Relaxed structures from a DFT study of interstitial N at the coincidence interface of RhAl(110) with O-terminated α-quartz SiO2(0001)

They can include metastable forms and reference structures, such as a clean host or a free molecule. Learned potentials proposed many of the starting structures, and made any amorphous part.

A slab (Al61NO72Rh61Si30, net moment 0.4 μB), relaxed in r2SCAN with the first 38 atoms held:
225
Lattice="0 8.4245 0 -14.8926 0 0 0 0 36.87" pbc="T T F"
Si -5.125 2.963 15.341
Si -7.641 7.001 15.289
Si -2.621 7.114 15.312
Si -10.2 2.523 15.372
Si -0.187 2.791 15.373
Si -12.622 6.789 15.406
O -1.437 8.027 15.895
O -3.936 3.695 16.121
O -11.61 2.44 16.175
O -14.025 6.661 16.205
O -8.972 6.839 16.205
O -6.437 7.47 16.239
O -1.427 2.673 16.416
O -6.325 2.757 16.416
O -9.073 2.814 16.507
O -14.063 3.468 16.507
O -3.625 6.866 16.564
O -11.574 7.216 16.624
Al -0.347 7.653 17.193
Al -12.498 3.417 17.413
Al -9.851 7.687 17.483
Al -3.614 3.521 17.828
Al -6.742 3.625 17.899
Al -0.682 3.595 17.859
Al -6.664 7.776 17.946
Al -9.608 3.59 18.023
Al -3.731 7.873 18.018
Rh -2.101 1.332 18.122
Al -12.581 7.77 18.12
Rh -14.122 1.272 18.214
Rh -8.294 1.284 18.189
Rh -11.154 1.368 18.217
Rh -5.258 1.433 18.183
Rh -11.219 5.459 18.215
Rh -14.065 5.607 18.196
Rh -8.239 5.644 18.19
Rh -5.18 5.597 18.221
Rh -2.212 5.625 18.195
O -4.055 7.396 5.283
N -2.975 7.593 5.492
O -3.002 0.97 6.45
O -8.574 1.421 6.604
O -6.115 5.427 6.606
O -11.222 5.571 6.609
O -4.483 1.041 6.702
O -13.851 1.46 6.897
O -5.184 6.264 7.624
O -10.203 6.394 7.553
O -7.636 2.181 7.673
O -12.797 2.305 7.78
Si -3.606 1.124 8.097
Si -8.592 0.953 8.153
Si -6.156 5.088 8.189
Si -11.097 5.189 8.178
O -2.912 2.701 8.299
Si -13.569 1.037 8.436
O -7.993 7.987 8.629
O -10.426 3.833 8.665
O -2.875 8.166 8.714
O -5.496 3.771 8.775
O -0.548 3.867 8.833
O -12.845 8.108 8.823
Si -2.176 3.901 9.014
O -9.834 1.316 9.117
O -7.385 5.497 9.136
O -2.672 5.412 9.196
O -12.281 5.568 9.205
O -4.772 1.295 9.29
O -14.705 1.386 9.555
Si -10.332 2.692 9.801
Si -7.906 6.878 9.798
Si -2.938 6.968 9.796
Si -5.396 2.627 9.911
Si -12.774 6.923 9.935
Si -0.209 2.864 10.066
O -9.357 6.563 10.442
O -11.792 2.41 10.454
O -14.236 6.701 10.538
O -4.381 6.848 10.5
O -6.844 2.361 10.566
O -1.836 3.017 10.606
O -1.821 7.306 10.928
O -6.904 7.414 10.937
O -9.319 3.169 10.954
O -4.374 3.248 11.039
O -11.761 7.321 11.118
O -14.124 3.336 11.214
Si -5.456 7.267 11.642
Si -7.877 2.967 11.664
Si -10.263 7.09 11.684
Si -0.407 7.113 11.684
Si -12.649 2.876 11.753
Si -3.019 3.035 11.86
O -9.692 0.073 12.199
O -7.368 4.39 12.203
O -5.078 0.248 12.348
O -12.015 4.178 12.415
O -14.799 8.42 12.508
O -2.946 1.687 12.702
O -2.621 4.338 12.676
O -0.499 5.886 12.71
O -12.785 1.646 12.765
O -5.496 6.103 12.751
O -8.007 1.939 12.89
O -10.262 6.02 12.896
Si -8.853 0.687 13.445
Si -6.44 4.97 13.41
Si -4.026 0.718 13.494
Si -13.734 0.614 13.584
Si -11.12 4.84 13.591
Si -1.424 4.925 13.606
O -5.533 3.789 13.998
O -3.26 7.83 14.005
O -7.846 8.034 14.05
O -0.467 3.73 14.098
O -12.783 7.906 14.232
O -10.191 3.723 14.261
O -9.908 1.149 14.575
O -7.354 5.568 14.58
O -4.689 1.51 14.71
O -12.127 5.429 14.707
O -14.486 1.425 14.751
O -2.073 5.673 14.839
Al -0.721 1.446 20.144
Al -6.707 1.463 20.134
Al -3.686 1.475 20.081
Rh -2.202 3.546 20.12
Rh -14.128 3.566 20.13
Al -6.684 5.685 20.124
Al -0.729 5.676 20.113
Al -12.637 1.465 20.169
Al -9.663 1.451 20.171
Rh -11.142 3.547 20.186
Rh -8.151 3.575 20.157
Rh -5.187 3.572 20.157
Al -12.635 5.652 20.191
Al -9.665 5.679 20.163
Al -3.692 5.672 20.151
Rh -14.136 7.746 20.192
Rh -11.121 7.766 20.182
Rh -8.164 7.781 20.183
Rh -5.188 7.799 20.161
Rh -2.222 7.803 20.171
Al -12.638 3.563 22.226
Al -9.663 3.57 22.227
Al -6.661 3.574 22.226
Al -3.697 3.569 22.21
Al -0.713 3.568 22.197
Rh -2.208 5.67 22.249
Al -12.635 7.778 22.22
Al -9.639 7.782 22.245
Al -6.686 7.79 22.222
Al -3.69 7.794 22.214
Al -0.73 7.78 22.229
Rh -14.124 1.461 22.256
Rh -11.146 1.461 22.286
Rh -8.166 1.483 22.271
Rh -5.183 1.468 22.255
Rh -2.212 1.483 22.263
Rh -14.131 5.673 22.269
Rh -11.141 5.678 22.277
Rh -8.16 5.673 22.27
Rh -5.188 5.694 22.26
Al -0.718 1.471 24.347
Rh -14.122 3.577 24.334
Rh -8.169 3.578 24.347
Rh -5.188 3.583 24.341
Rh -2.206 3.586 24.34
Al -3.699 5.681 24.347
Rh -14.122 7.789 24.334
Rh -11.14 7.787 24.35
Rh -8.163 7.797 24.35
Rh -2.214 7.788 24.338
Al -12.642 1.47 24.373
Al -9.66 1.473 24.371
Al -6.668 1.476 24.356
Al -3.692 1.479 24.366
Rh -11.144 3.58 24.354
Al -12.635 5.681 24.354
Al -9.649 5.682 24.363
Al -6.682 5.684 24.355
Al -0.72 5.683 24.356
Rh -5.191 7.793 24.35
Rh -14.132 1.457 26.422
Rh -11.146 1.474 26.433
Rh -8.167 1.472 26.421
Rh -5.19 1.506 26.436
Rh -2.186 1.48 26.424
Rh -14.108 5.698 26.4
Rh -11.139 5.681 26.421
Rh -8.168 5.687 26.422
Rh -5.199 5.657 26.42
Rh -2.217 5.677 26.413
Al -12.64 3.576 26.48
Al -9.656 3.578 26.491
Al -6.708 3.579 26.471
Al -3.695 3.576 26.481
Al -0.692 3.567 26.466
Al -12.612 7.795 26.459
Al -9.658 7.79 26.486
Al -6.68 7.793 26.482
Al -3.721 7.798 26.451
Al -0.713 7.805 26.473
Rh -11.152 3.558 28.48
Rh -8.163 3.577 28.487
Rh -14.124 3.671 28.461
Rh -2.217 3.661 28.521
Rh -14.1 7.69 28.475
Rh -2.21 7.701 28.467
Rh -11.149 7.8 28.477
Rh -8.169 7.79 28.478
Rh -5.202 7.804 28.459
Al -3.579 1.403 28.556
Al -12.768 1.476 28.64
Al -9.657 1.47 28.63
Al -6.697 1.463 28.649
Rh -5.201 3.562 28.552
Al -12.595 5.669 28.645
Al -9.666 5.68 28.632
Al -3.741 5.742 28.562
Al -0.703 5.67 28.604
Al -6.687 5.694 28.65
Rh -0.673 1.502 28.84
Al -0.714 8.134 30.341
Al -3.682 3.574 30.367

A slab (Al61O72Rh61Si30, net moment 2.4 μB), relaxed in r2SCAN with the first 38 atoms held:
224
Lattice="0 8.4245 0 -14.8926 0 0 0 0 36.87" pbc="T T F"
Si -5.125 2.963 15.341
Si -7.641 7.001 15.289
Si -2.621 7.114 15.312
Si -10.2 2.523 15.372
Si -0.187 2.791 15.373
Si -12.622 6.789 15.406
O -1.437 8.027 15.895
O -3.936 3.695 16.121
O -11.61 2.44 16.175
O -14.025 6.661 16.205
O -8.972 6.839 16.205
O -6.437 7.47 16.239
O -1.427 2.673 16.416
O -6.325 2.757 16.416
O -9.073 2.814 16.507
O -14.063 3.468 16.507
O -3.625 6.866 16.564
O -11.574 7.216 16.624
Al -0.347 7.653 17.193
Al -12.498 3.417 17.413
Al -9.851 7.687 17.483
Al -3.614 3.521 17.828
Al -6.742 3.625 17.899
Al -0.682 3.595 17.859
Al -6.664 7.776 17.946
Al -9.608 3.59 18.023
Al -3.731 7.873 18.018
Rh -2.101 1.332 18.122
Al -12.581 7.77 18.12
Rh -14.122 1.272 18.214
Rh -8.294 1.284 18.189
Rh -11.154 1.368 18.217
Rh -5.258 1.433 18.183
Rh -11.219 5.459 18.215
Rh -14.065 5.607 18.196
Rh -8.239 5.644 18.19
Rh -5.18 5.597 18.221
Rh -2.212 5.625 18.195
O -2.573 6.829 6.219
O -2.951 0.872 6.519
O -8.57 1.453 6.62
O -6.1 5.504 6.627
O -11.216 5.599 6.624
O -4.417 0.936 6.697
O -13.836 1.482 6.891
O -10.211 6.413 7.593
O -7.645 2.206 7.709
O -5.187 6.334 7.672
O -12.794 2.307 7.809
Si -3.576 1.123 8.113
Si -8.593 0.964 8.161
Si -6.143 5.132 8.198
Si -11.105 5.192 8.185
O -2.92 2.725 8.282
Si -13.584 1.03 8.423
O -7.993 8.001 8.642
O -10.432 3.837 8.673
O -5.485 3.811 8.782
O -0.546 3.873 8.831
O -12.865 8.099 8.819
O -2.84 8.228 8.837
Si -2.175 3.925 8.983
O -9.84 1.314 9.129
O -2.67 5.422 9.227
O -7.384 5.506 9.154
O -12.292 5.558 9.217
O -4.78 1.322 9.271
O -14.72 1.377 9.546
Si -10.336 2.694 9.802
Si -7.907 6.887 9.803
Si -2.932 6.972 9.83
Si -5.394 2.651 9.897
Si -12.786 6.92 9.931
Si -0.222 2.856 10.054
O -11.792 2.412 10.469
O -9.358 6.568 10.454
O -4.386 6.843 10.522
O -6.841 2.381 10.565
O -1.841 3.005 10.597
O -14.241 6.7 10.555
O -9.326 3.172 10.962
O -1.836 7.264 11.002
O -6.915 7.424 10.956
O -4.381 3.252 11.051
O -11.771 7.325 11.117
O -14.14 3.319 11.214
Si -5.462 7.273 11.648
Si -7.88 2.972 11.658
Si -10.274 7.092 11.681
Si -0.401 7.107 11.708
Si -12.661 2.879 11.751
Si -3.012 3.042 11.844
O -9.709 0.073 12.214
O -7.381 4.392 12.221
O -5.081 0.253 12.361
O -12.039 4.183 12.426
O -14.797 0 12.524
O -2.947 1.707 12.717
O -2.602 4.346 12.664
O -12.784 1.66 12.785
O -0.457 5.896 12.762
O -5.509 6.118 12.773
O -8.01 1.939 12.888
O -10.277 6.025 12.902
Si -8.854 0.688 13.442
Si -6.447 4.974 13.415
Si -4.024 0.728 13.493
Si -13.73 0.62 13.589
Si -11.131 4.84 13.589
Si -1.419 4.929 13.605
O -5.536 3.794 14.009
O -3.259 7.841 14.017
O -0.472 3.727 14.107
O -7.848 8.036 14.058
O -12.778 7.912 14.245
O -10.2 3.725 14.268
O -9.899 1.147 14.59
O -7.355 5.562 14.601
O -4.686 1.509 14.725
O -12.126 5.424 14.725
O -14.478 1.42 14.775
O -2.078 5.669 14.846
Al -0.72 1.445 20.143
Al -6.707 1.462 20.134
Al -3.686 1.473 20.081
Rh -2.201 3.545 20.119
Rh -14.127 3.567 20.131
Al -6.684 5.684 20.123
Al -0.729 5.676 20.113
Al -12.637 1.464 20.168
Al -9.662 1.451 20.171
Rh -11.142 3.547 20.186
Rh -8.15 3.575 20.157
Rh -5.186 3.571 20.157
Al -12.633 5.652 20.19
Al -9.665 5.679 20.161
Al -3.692 5.671 20.15
Rh -14.136 7.745 20.191
Rh -11.12 7.767 20.183
Rh -8.163 7.78 20.183
Rh -5.187 7.799 20.161
Rh -2.221 7.802 20.171
Al -12.637 3.563 22.226
Al -9.662 3.569 22.227
Al -6.661 3.573 22.226
Al -3.696 3.568 22.209
Al -0.713 3.568 22.197
Rh -2.208 5.669 22.249
Al -12.635 7.778 22.219
Al -9.639 7.782 22.245
Al -6.685 7.789 22.221
Al -3.689 7.793 22.214
Al -0.729 7.779 22.229
Rh -14.123 1.46 22.256
Rh -11.145 1.461 22.287
Rh -8.166 1.482 22.271
Rh -5.182 1.467 22.255
Rh -2.212 1.483 22.262
Rh -14.131 5.672 22.269
Rh -11.14 5.678 22.277
Rh -8.16 5.673 22.27
Rh -5.187 5.693 22.26
Al -0.718 1.471 24.347
Rh -14.121 3.577 24.334
Rh -8.169 3.577 24.347
Rh -5.187 3.582 24.34
Rh -2.206 3.586 24.34
Al -3.698 5.68 24.346
Rh -14.122 7.788 24.334
Rh -11.139 7.787 24.35
Rh -8.162 7.796 24.35
Rh -2.214 7.787 24.338
Al -12.641 1.47 24.372
Al -9.66 1.473 24.371
Al -6.667 1.475 24.356
Al -3.692 1.478 24.365
Rh -11.144 3.579 24.354
Al -12.634 5.681 24.354
Al -9.648 5.681 24.363
Al -6.681 5.684 24.355
Al -0.719 5.682 24.356
Rh -5.191 7.792 24.35
Rh -14.132 1.456 26.422
Rh -11.146 1.474 26.433
Rh -8.166 1.471 26.421
Rh -5.189 1.505 26.435
Rh -2.185 1.479 26.424
Rh -14.108 5.697 26.4
Rh -11.139 5.68 26.421
Rh -8.167 5.686 26.422
Rh -5.198 5.656 26.42
Rh -2.217 5.677 26.412
Al -12.64 3.575 26.48
Al -9.655 3.577 26.491
Al -6.707 3.579 26.471
Al -3.694 3.575 26.481
Al -0.692 3.566 26.466
Al -12.612 7.794 26.458
Al -9.658 7.79 26.486
Al -6.679 7.792 26.482
Al -3.721 7.797 26.451
Al -0.713 7.804 26.472
Rh -11.151 3.557 28.48
Rh -8.162 3.576 28.487
Rh -14.124 3.67 28.46
Rh -2.217 3.661 28.521
Rh -14.099 7.69 28.474
Rh -2.21 7.701 28.467
Rh -11.148 7.799 28.477
Rh -8.168 7.789 28.478
Rh -5.201 7.804 28.459
Al -3.579 1.402 28.555
Al -12.768 1.476 28.64
Al -9.656 1.469 28.63
Al -6.696 1.462 28.649
Rh -5.201 3.562 28.552
Al -12.595 5.668 28.645
Al -9.666 5.68 28.631
Al -6.687 5.693 28.65
Al -3.74 5.742 28.562
Al -0.703 5.67 28.603
Rh -0.672 1.502 28.84
Al -0.713 8.133 30.341
Al -3.682 3.573 30.367

A slab (Al61NO72Rh61Si30, net moment 1.9 μB), relaxed in r2SCAN with the first 38 atoms held:
225
Lattice="0 8.4245 0 -14.8926 0 0 0 0 36.87" pbc="T T F"
Si -5.125 2.963 15.341
Si -7.641 7.001 15.289
Si -2.621 7.114 15.312
Si -10.2 2.523 15.372
Si -0.187 2.791 15.373
Si -12.622 6.789 15.406
O -1.437 8.027 15.895
O -3.936 3.695 16.121
O -11.61 2.44 16.175
O -14.025 6.661 16.205
O -8.972 6.839 16.205
O -6.437 7.47 16.239
O -1.427 2.673 16.416
O -6.325 2.757 16.416
O -9.073 2.814 16.507
O -14.063 3.468 16.507
O -3.625 6.866 16.564
O -11.574 7.216 16.624
Al -0.347 7.653 17.193
Al -12.498 3.417 17.413
Al -9.851 7.687 17.483
Al -3.614 3.521 17.828
Al -6.742 3.625 17.899
Al -0.682 3.595 17.859
Al -6.664 7.776 17.946
Al -9.608 3.59 18.023
Al -3.731 7.873 18.018
Rh -2.101 1.332 18.122
Al -12.581 7.77 18.12
Rh -14.122 1.272 18.214
Rh -8.294 1.284 18.189
Rh -11.154 1.368 18.217
Rh -5.258 1.433 18.183
Rh -11.219 5.459 18.215
Rh -14.065 5.607 18.196
Rh -8.239 5.644 18.19
Rh -5.18 5.597 18.221
Rh -2.212 5.625 18.195
O -2.751 1.033 6.499
O -8.44 1.5 6.646
O -6.137 5.407 6.627
O -11.153 5.582 6.607
O -4.104 1.06 6.683
O -13.623 1.513 6.816
O -1.943 4.701 6.778
O -10.153 6.41 7.568
O -5.234 6.352 7.574
O -12.614 2.353 7.749
O -7.538 2.224 7.77
Si -8.527 0.997 8.181
Si -3.43 1.279 8.244
Si -6.11 5.148 8.223
Si -11.075 5.219 8.181
Si -2.044 4.264 8.332
Si -13.467 1.123 8.383
O -2.779 2.787 8.405
O -10.401 3.88 8.716
O -7.963 8.015 8.658
O -12.765 8.184 8.821
O -2.748 8.321 8.807
O -5.372 3.909 8.883
O -9.788 1.351 9.119
O -0.624 3.973 9.096
O -2.641 5.586 9.11
O -4.755 1.387 9.221
O -7.346 5.526 9.182
O -12.264 5.623 9.19
O -14.658 1.446 9.415
Si -10.3 2.714 9.816
Si -7.878 6.905 9.822
Si -2.874 7.041 9.807
Si -12.75 6.986 9.907
Si -5.294 2.706 9.957
Si -0.334 2.789 10.14
O -11.739 2.402 10.496
O -9.327 6.581 10.476
O -14.213 6.782 10.521
O -4.343 6.965 10.496
O -6.757 2.419 10.594
O -1.681 2.393 10.929
O -9.271 3.175 10.969
O -1.808 7.322 11.014
O -6.887 7.451 10.974
O -4.261 3.162 11.122
O -11.749 7.338 11.13
O -14.118 3.273 11.211
Si -5.421 7.315 11.644
Si -12.656 2.884 11.743
Si -7.829 2.985 11.665
Si -10.259 7.104 11.69
Si -0.36 7.159 11.69
Si -2.863 2.932 11.886
O -9.689 0.086 12.223
O -7.355 4.411 12.238
O -5.077 0.289 12.391
O -12.022 4.199 12.415
O -14.748 0.05 12.514
O -2.445 4.347 12.542
O -12.723 1.698 12.841
O -0.383 5.971 12.783
O -5.463 6.132 12.752
O -7.978 1.952 12.901
O -10.267 6.045 12.927
O -3.006 1.811 13.031
Si -8.833 0.705 13.44
Si -6.4 4.995 13.406
Si -13.698 0.651 13.589
Si -4.081 0.746 13.585
Si -11.129 4.848 13.581
Si -1.36 4.96 13.559
O -5.506 3.806 14.017
O -0.426 3.776 14.144
O -3.324 7.84 14.069
O -7.842 8.045 14.074
O -10.203 3.737 14.289
O -12.767 7.931 14.273
O -9.878 1.15 14.602
O -7.311 5.573 14.606
O -12.121 5.423 14.739
O -14.468 1.421 14.796
O -4.812 1.446 14.835
O -2.078 5.683 14.799
Al -0.719 1.443 20.145
Al -6.704 1.459 20.129
Al -3.683 1.471 20.081
Rh -2.198 3.542 20.124
Rh -14.13 3.568 20.14
Al -6.682 5.682 20.12
Al -0.729 5.675 20.115
Al -9.662 1.449 20.166
Al -12.641 1.462 20.167
Rh -11.147 3.545 20.183
Rh -8.147 3.574 20.151
Rh -5.18 3.569 20.157
Al -12.636 5.651 20.189
Al -9.667 5.677 20.156
Al -3.687 5.668 20.15
Rh -14.138 7.745 20.197
Rh -11.122 7.767 20.182
Rh -8.162 7.779 20.178
Rh -5.183 7.797 20.16
Rh -2.22 7.801 20.18
Al -12.64 3.562 22.224
Al -9.659 3.568 22.211
Al -6.659 3.573 22.217
Al -3.694 3.566 22.209
Al -0.713 3.567 22.202
Al -12.636 7.777 22.221
Al -9.638 7.78 22.235
Al -6.683 7.788 22.213
Al -3.687 7.792 22.219
Al -0.729 7.778 22.24
Rh -14.126 1.457 22.271
Rh -11.148 1.461 22.283
Rh -8.164 1.481 22.261
Rh -5.178 1.466 22.255
Rh -2.209 1.481 22.279
Rh -14.132 5.674 22.284
Rh -11.141 5.677 22.273
Rh -8.158 5.672 22.262
Rh -5.184 5.691 22.258
Rh -2.206 5.668 22.265
Al -6.671 1.475 24.342
Rh -14.122 3.576 24.349
Rh -11.137 3.578 24.337
Rh -8.169 3.578 24.331
Rh -5.186 3.58 24.334
Al -6.68 5.684 24.346
Al -3.703 5.68 24.349
Rh -11.139 7.788 24.34
Rh -8.16 7.795 24.337
Rh -5.189 7.792 24.347
Al -12.644 1.467 24.375
Al -9.651 1.471 24.352
Al -3.688 1.476 24.376
Al -0.721 1.47 24.365
Rh -2.207 3.584 24.361
Al -12.629 5.682 24.353
Al -9.645 5.683 24.35
Al -0.719 5.681 24.372
Rh -14.125 7.786 24.366
Rh -2.211 7.785 24.369
Rh -11.133 1.474 26.413
Rh -8.166 1.474 26.406
Rh -5.197 1.504 26.424
Al -12.601 3.566 26.439
Al -6.718 3.58 26.448
Rh -14.098 5.672 26.438
Rh -11.132 5.683 26.41
Rh -8.167 5.686 26.408
Rh -5.199 5.656 26.416
Rh -14.125 1.472 26.461
Rh -2.192 1.487 26.476
Al -9.648 3.579 26.476
Al -3.704 3.568 26.478
Al -0.707 3.565 26.46
Rh -2.222 5.66 26.454
Al -12.591 7.79 26.456
Al -9.647 7.79 26.47
Al -6.689 7.791 26.471
Al -3.743 7.796 26.456
Al -0.711 7.81 26.489
Rh -11.167 3.572 28.46
Rh -8.163 3.581 28.471
Rh -5.214 3.575 28.521
Al -0.716 5.771 28.528
Rh -14.064 7.72 28.498
Rh -2.246 7.742 28.495
Rh -11.121 7.801 28.47
Rh -8.175 7.796 28.466
Rh -5.229 7.804 28.459
Al -3.697 1.414 28.558
Al -12.635 1.463 28.587
Al -9.645 1.483 28.644
Rh -14.167 3.696 28.559
Al -9.645 5.681 28.641
Al -3.773 5.763 28.579
Al -6.717 1.462 28.656
Rh -2.191 3.678 28.691
Al -12.55 5.697 28.658
Al -6.713 5.707 28.658
Rh -0.678 1.456 28.942
N -0.61 3.081 29.774
Al -0.708 7.932 30.357
Al -3.908 3.646 30.452

A slab (Al61NO72Rh61Si30, net moment 1.2 μB), relaxed in r2SCAN with the first 38 atoms held:
225
Lattice="0 8.4245 0 -14.8926 0 0 0 0 36.87" pbc="T T F"
Si -5.125 2.963 15.341
Si -7.641 7.001 15.289
Si -2.621 7.114 15.312
Si -10.2 2.523 15.372
Si -0.187 2.791 15.373
Si -12.622 6.789 15.406
O -1.437 8.027 15.895
O -3.936 3.695 16.121
O -11.61 2.44 16.175
O -14.025 6.661 16.205
O -8.972 6.839 16.205
O -6.437 7.47 16.239
O -1.427 2.673 16.416
O -6.325 2.757 16.416
O -9.073 2.814 16.507
O -14.063 3.468 16.507
O -3.625 6.866 16.564
O -11.574 7.216 16.624
Al -0.347 7.653 17.193
Al -12.498 3.417 17.413
Al -9.851 7.687 17.483
Al -3.614 3.521 17.828
Al -6.742 3.625 17.899
Al -0.682 3.595 17.859
Al -6.664 7.776 17.946
Al -9.608 3.59 18.023
Al -3.731 7.873 18.018
Rh -2.101 1.332 18.122
Al -12.581 7.77 18.12
Rh -14.122 1.272 18.214
Rh -8.294 1.284 18.189
Rh -11.154 1.368 18.217
Rh -5.258 1.433 18.183
Rh -11.219 5.459 18.215
Rh -14.065 5.607 18.196
Rh -8.239 5.644 18.19
Rh -5.18 5.597 18.221
Rh -2.212 5.625 18.195
O -0.676 3.931 4.941
N -0.822 3.608 6.013
O -11.231 4.745 6.539
O -12.719 4.765 6.452
O -6.126 5.087 6.505
O -2.684 1.213 6.553
O -4.078 1.209 6.656
O -8.387 1.73 6.667
O -1.671 4.722 6.798
O -5.173 6.157 7.257
O -7.547 2.447 7.842
Si -12.001 4.436 7.976
O -12.639 2.837 8.12
Si -6.095 5.138 8.12
Si -8.536 1.205 8.192
Si -3.418 1.4 8.217
Si -1.997 4.352 8.341
O -2.801 2.924 8.47
O -8.056 8.195 8.653
O -2.752 0.017 8.82
O -12.581 5.751 8.821
O -12.533 0.072 8.913
O -9.877 1.569 9.025
O -5.394 4.039 9.022
O -10.704 4.148 9.031
O -7.333 5.711 8.965
O -2.633 5.693 9.029
Si -12.925 1.62 9.108
O -4.783 1.479 9.166
O -0.621 4.065 9.201
O -14.447 1.628 9.623
Si -7.848 7.013 9.745
Si -12.739 7.053 9.734
Si -2.861 7.127 9.769
Si -10.35 2.862 9.866
Si -5.316 2.748 9.981
Si -0.344 2.905 10.264
O -14.196 7.008 10.419
O -11.901 2.264 10.48
O -9.232 6.604 10.454
O -4.323 7.007 10.463
O -6.81 2.437 10.573
O -6.835 7.535 10.879
O -1.684 2.399 10.972
O -11.702 7.143 10.985
O -1.801 7.361 10.987
O -9.347 3.143 11.067
O -4.293 3.125 11.182
O -14.146 3.444 11.354
Si -10.231 7.06 11.625
Si -0.342 7.194 11.633
Si -5.404 7.34 11.608
Si -7.85 2.965 11.696
Si -12.728 2.909 11.856
Si -2.883 2.929 11.928
O -9.76 0.078 12.192
O -7.379 4.39 12.255
O -5.067 0.298 12.383
O -11.878 4.143 12.368
O -14.78 0.047 12.543
O -2.44 4.351 12.546
O -0.348 5.94 12.664
O -5.497 6.13 12.683
O -12.767 1.694 12.88
O -7.987 1.899 12.891
O -10.217 6.035 12.889
O -2.993 1.805 13.068
Si -8.881 0.671 13.421
Si -6.397 4.997 13.398
Si -1.319 4.974 13.524
Si -13.738 0.624 13.628
Si -4.086 0.74 13.596
Si -11.071 4.861 13.581
O -5.492 3.816 14.007
O -7.891 8.012 14.049
O -0.397 3.78 14.13
O -3.345 7.825 14.071
O -10.168 3.755 14.306
O -12.769 7.927 14.266
O -9.915 1.157 14.571
O -7.295 5.578 14.6
O -12.119 5.443 14.678
O -14.491 1.406 14.817
O -4.834 1.444 14.828
O -2.023 5.717 14.756
Al -0.719 1.444 20.143
Al -6.706 1.461 20.133
Al -3.686 1.472 20.081
Rh -2.2 3.543 20.119
Rh -14.127 3.567 20.133
Al -6.683 5.682 20.123
Al -3.692 5.669 20.15
Al -0.729 5.675 20.113
Al -9.661 1.45 20.17
Al -12.637 1.463 20.167
Rh -11.142 3.546 20.185
Rh -8.15 3.574 20.157
Rh -5.185 3.57 20.158
Al -12.633 5.651 20.19
Al -9.665 5.678 20.161
Rh -14.136 7.745 20.191
Rh -11.119 7.766 20.183
Rh -8.163 7.78 20.183
Rh -5.187 7.798 20.161
Rh -2.221 7.801 20.171
Al -12.637 3.562 22.226
Al -9.662 3.568 22.226
Al -6.661 3.573 22.226
Al -3.696 3.567 22.209
Al -0.713 3.567 22.197
Rh -2.208 5.668 22.248
Al -12.634 7.777 22.219
Al -9.638 7.781 22.245
Al -6.685 7.789 22.221
Al -3.689 7.792 22.214
Al -0.729 7.779 22.229
Rh -14.123 1.459 22.256
Rh -11.145 1.46 22.286
Rh -8.165 1.482 22.271
Rh -5.182 1.467 22.255
Rh -2.211 1.482 22.262
Rh -14.13 5.672 22.27
Rh -11.14 5.677 22.277
Rh -8.159 5.672 22.27
Rh -5.187 5.692 22.26
Al -0.717 1.47 24.347
Rh -14.121 3.576 24.334
Rh -8.168 3.576 24.347
Rh -5.187 3.581 24.34
Rh -2.206 3.585 24.34
Al -3.698 5.679 24.346
Rh -14.121 7.788 24.334
Rh -11.139 7.786 24.349
Rh -8.162 7.796 24.35
Rh -2.213 7.786 24.338
Al -12.641 1.469 24.372
Al -9.66 1.472 24.371
Al -6.667 1.474 24.356
Al -3.691 1.477 24.365
Rh -11.143 3.579 24.354
Al -12.634 5.68 24.354
Al -9.648 5.68 24.363
Al -6.681 5.683 24.355
Al -0.719 5.681 24.356
Rh -5.19 7.791 24.35
Rh -14.131 1.455 26.422
Rh -11.145 1.473 26.433
Rh -8.166 1.471 26.421
Rh -5.189 1.504 26.435
Rh -2.185 1.478 26.423
Rh -14.107 5.696 26.4
Rh -11.138 5.68 26.421
Rh -8.167 5.686 26.422
Rh -5.198 5.655 26.42
Rh -2.216 5.676 26.412
Al -12.639 3.574 26.48
Al -9.655 3.576 26.491
Al -6.707 3.578 26.47
Al -3.694 3.574 26.481
Al -0.692 3.565 26.466
Al -12.611 7.793 26.458
Al -9.657 7.789 26.486
Al -6.679 7.791 26.482
Al -3.72 7.796 26.451
Al -0.712 7.804 26.472
Rh -11.151 3.557 28.48
Rh -8.162 3.576 28.487
Rh -14.123 3.669 28.46
Rh -2.216 3.66 28.521
Rh -14.099 7.689 28.474
Rh -2.21 7.7 28.467
Rh -11.148 7.798 28.477
Rh -8.168 7.788 28.478
Rh -5.201 7.803 28.459
Al -3.578 1.401 28.555
Al -12.767 1.475 28.639
Al -9.656 1.468 28.63
Al -6.696 1.461 28.649
Rh -5.2 3.561 28.552
Al -12.595 5.667 28.645
Al -9.665 5.679 28.631
Al -6.686 5.692 28.65
Al -3.74 5.741 28.562
Al -0.702 5.669 28.603
Rh -0.672 1.501 28.839
Al -0.713 8.133 30.341
Al -3.681 3.572 30.367
